Relaxed structures: Fm-3m Ir2P(100) on R-3m CaGa2As2(10-14)

5 cells of Ir2P(100) on 2 of CaGa2As2(10-14), with [011] along [1-210]; the film is strained by +1.7% and −3.0% in the plane and +0.4% along its normal. The learned potential PET-MAD placed the film on the substrate, for up to three pairs of terminations. DFT then relaxed up to 6 Å on each side of the interface, with the rest of the substrate held and the rest of the film rigid, and the same atoms of each slab alone.

The interface (32 As, 16 Ca, 32 Ga, 50 Ir and 25 P atoms), relaxed in r2SCAN+rVV10:
155
Lattice="3.9761 0 0 0 18.9646 0 0 0 50.4" pbc="T T F"
Ga 1.987 3.596 7.25
As 3.975 5.048 7.232
Ga 1.987 13.078 7.25
As 3.975 14.53 7.232
Ca 1.985 7.285 7.39
As 3.974 9.4 7.35
Ca 1.985 16.767 7.39
As 3.974 18.883 7.35
Ga 1.987 1.243 7.917
Ga 1.987 10.726 7.917
Ga 0.003 5.274 9.808
Ga 0.003 14.756 9.808
As 1.99 6.713 10.304
Ca 0 8.961 10.342
As 1.99 16.195 10.304
Ca 0 18.443 10.342
As 1.99 1.693 10.453
As 1.99 11.176 10.453
Ga 0.001 3.135 10.965
Ga 0.001 12.618 10.965
Ga 1.988 6.947 12.796
Ga 1.988 16.43 12.796
As 0 8.395 13.307
As 0 17.877 13.307
Ca 1.988 1.146 13.383
Ca 1.988 10.628 13.383
As 0 3.379 13.459
As 0 12.862 13.459
Ga 1.988 4.827 13.969
Ga 1.988 14.309 13.969
Ga 0 8.614 15.809
Ga 0 18.097 15.809
As 1.988 0.58 16.319
As 1.988 10.062 16.319
Ca 0 2.813 16.395
Ca 0 12.296 16.395
As 1.988 5.047 16.471
As 1.988 14.529 16.471
Ga 0 6.494 16.982
Ga 0 15.977 16.982
Ga 1.988 0.799 18.822
Ga 1.988 10.282 18.822
As 0 2.247 19.332
As 0 11.729 19.332
Ca 1.988 4.481 19.408
Ca 1.988 13.963 19.408
As 0 6.714 19.484
As 0 16.196 19.484
Ga 1.988 8.162 19.995
Ga 1.988 17.644 19.995
Ga 0 2.467 21.834
Ga 0 11.949 21.834
As 1.988 3.914 22.345
As 1.988 13.397 22.345
Ca 0 6.148 22.421
Ca 0 15.63 22.421
As 1.988 8.381 22.497
As 1.988 17.863 22.497
Ga 0 0.346 23.008
Ga 0 9.829 23.008
Ga 1.978 4.131 24.777
Ga 1.976 13.666 24.897
As 3.962 15.116 25.32
As 3.959 0.561 25.45
As 3.965 5.516 25.444
Ca 1.973 17.341 25.436
As 3.956 10.05 25.562
Ca 1.97 7.756 25.686
Ga 1.969 1.975 25.885
Ga 1.962 11.533 26.132
Ga 3.954 4.302 27.693
Ga 3.951 15.783 27.755
As 1.962 2.886 28.235
As 1.959 17.21 28.304
Ca 3.957 0.521 28.374
Ca 3.92 9.905 28.5
As 1.929 7.929 29.149
As 1.929 11.896 29.14
Ga 3.917 14.044 29.409
Ga 3.914 5.845 29.484
Ir 1.926 2.264 30.616
Ir 3.916 11.876 30.713
Ir 1.927 17.568 30.701
Ir 3.915 7.998 30.761
Ir 1.928 9.934 30.866
Ir 1.929 13.778 30.915
Ir 1.926 6.082 30.956
Ir 3.909 0.452 31.122
Ir 3.912 4.001 31.068
Ir 3.912 15.836 31.062
P 1.918 0.44 32.235
P 1.921 4.157 32.259
P 1.918 8.021 32.289
P 1.917 11.839 32.27
P 1.922 15.692 32.261
Ir 1.914 2.309 33.612
Ir 3.903 8.023 33.621
Ir 3.903 11.834 33.601
Ir 1.914 17.54 33.639
Ir 3.903 4.213 33.719
Ir 1.915 6.093 33.701
Ir 1.915 9.931 33.675
Ir 1.914 13.755 33.683
Ir 3.903 15.631 33.713
Ir 3.903 0.444 33.751
P 3.902 9.928 35.044
P 3.901 2.341 35.077
P 3.902 6.135 35.057
P 3.901 13.713 35.053
P 3.901 17.507 35.077
Ir 1.913 2.339 36.436
Ir 1.913 6.132 36.436
Ir 1.913 9.925 36.436
Ir 1.913 13.718 36.436
Ir 1.913 17.511 36.436
Ir 3.901 0.442 36.453
Ir 3.901 4.235 36.453
Ir 3.901 8.028 36.453
Ir 3.901 11.821 36.453
Ir 3.901 15.614 36.453
P 1.913 0.442 37.833
P 1.913 4.235 37.833
P 1.913 8.028 37.833
P 1.913 11.821 37.833
P 1.913 15.614 37.833
Ir 3.903 0.442 39.199
Ir 1.915 2.338 39.209
Ir 3.903 4.235 39.199
Ir 1.915 6.131 39.209
Ir 3.903 8.028 39.199
Ir 1.915 9.924 39.209
Ir 3.903 11.821 39.199
Ir 1.915 13.717 39.209
Ir 3.903 15.614 39.199
Ir 1.915 17.51 39.209
P 3.903 2.339 40.6
P 3.903 6.132 40.6
P 3.903 9.925 40.6
P 3.903 13.718 40.6
P 3.903 17.511 40.6
Ir 3.904 0.441 41.999
Ir 1.916 2.338 41.96
Ir 3.904 4.234 41.999
Ir 1.916 6.131 41.96
Ir 3.904 8.027 41.999
Ir 1.916 9.924 41.96
Ir 3.904 11.82 41.999
Ir 1.916 13.716 41.96
Ir 3.904 15.613 41.999
Ir 1.916 17.509 41.96
P 1.914 0.441 43.249
P 1.914 4.234 43.249
P 1.914 8.027 43.249
P 1.914 11.82 43.249
P 1.914 15.613 43.249

The strained slab of Fm-3m Ir2P(100) alone (50 Ir and 25 P atoms), relaxed in r2SCAN+rVV10:
75
Lattice="3.9761 0 0 0 18.9646 0 0 0 25.6" pbc="T T F"
Ir 1.879 2.342 6.634
Ir 1.88 6.136 6.634
Ir 1.879 9.928 6.634
Ir 1.879 13.722 6.634
Ir 1.88 17.514 6.634
Ir 3.866 0.447 6.695
Ir 3.866 4.24 6.695
Ir 3.866 8.033 6.695
Ir 3.866 11.826 6.696
Ir 3.866 15.619 6.695
P 1.876 0.446 7.948
P 1.876 4.239 7.948
P 1.876 8.032 7.948
P 1.876 11.825 7.947
P 1.876 15.617 7.948
Ir 3.861 0.445 9.369
Ir 1.873 2.342 9.376
Ir 3.861 4.238 9.369
Ir 1.873 6.135 9.376
Ir 3.861 8.031 9.369
Ir 1.873 9.928 9.376
Ir 3.861 11.824 9.369
Ir 1.873 13.721 9.376
Ir 3.861 15.617 9.369
Ir 1.873 17.514 9.376
P 3.86 2.342 10.755
P 3.86 6.135 10.755
P 3.86 9.928 10.755
P 3.86 13.72 10.755
P 3.86 17.513 10.755
Ir 3.859 0.445 12.137
Ir 1.871 2.342 12.12
Ir 3.859 4.238 12.137
Ir 1.871 6.135 12.12
Ir 3.859 8.031 12.137
Ir 1.871 9.928 12.12
Ir 3.859 11.824 12.137
Ir 1.871 13.72 12.12
Ir 3.859 15.617 12.137
Ir 1.871 17.513 12.12
P 1.87 0.445 13.517
P 1.87 4.238 13.517
P 1.87 8.031 13.517
P 1.87 11.824 13.517
P 1.87 15.617 13.517
Ir 3.861 0.445 14.883
Ir 1.873 2.341 14.893
Ir 3.861 4.238 14.883
Ir 1.873 6.134 14.893
Ir 3.861 8.031 14.883
Ir 1.873 9.927 14.893
Ir 3.861 11.824 14.883
Ir 1.873 13.72 14.893
Ir 3.861 15.617 14.883
Ir 1.873 17.513 14.893
P 3.861 2.342 16.284
P 3.861 6.135 16.284
P 3.861 9.928 16.284
P 3.861 13.721 16.284
P 3.861 17.514 16.284
Ir 1.874 2.341 17.644
Ir 1.874 6.133 17.644
Ir 1.874 9.926 17.644
Ir 1.874 13.719 17.644
Ir 1.874 17.512 17.644
Ir 3.862 0.444 17.682
Ir 3.862 4.237 17.682
Ir 3.862 8.03 17.682
Ir 3.862 11.823 17.682
Ir 3.862 15.616 17.682
P 1.871 0.444 18.932
P 1.871 4.237 18.932
P 1.871 8.03 18.932
P 1.871 11.823 18.932
P 1.871 15.616 18.932
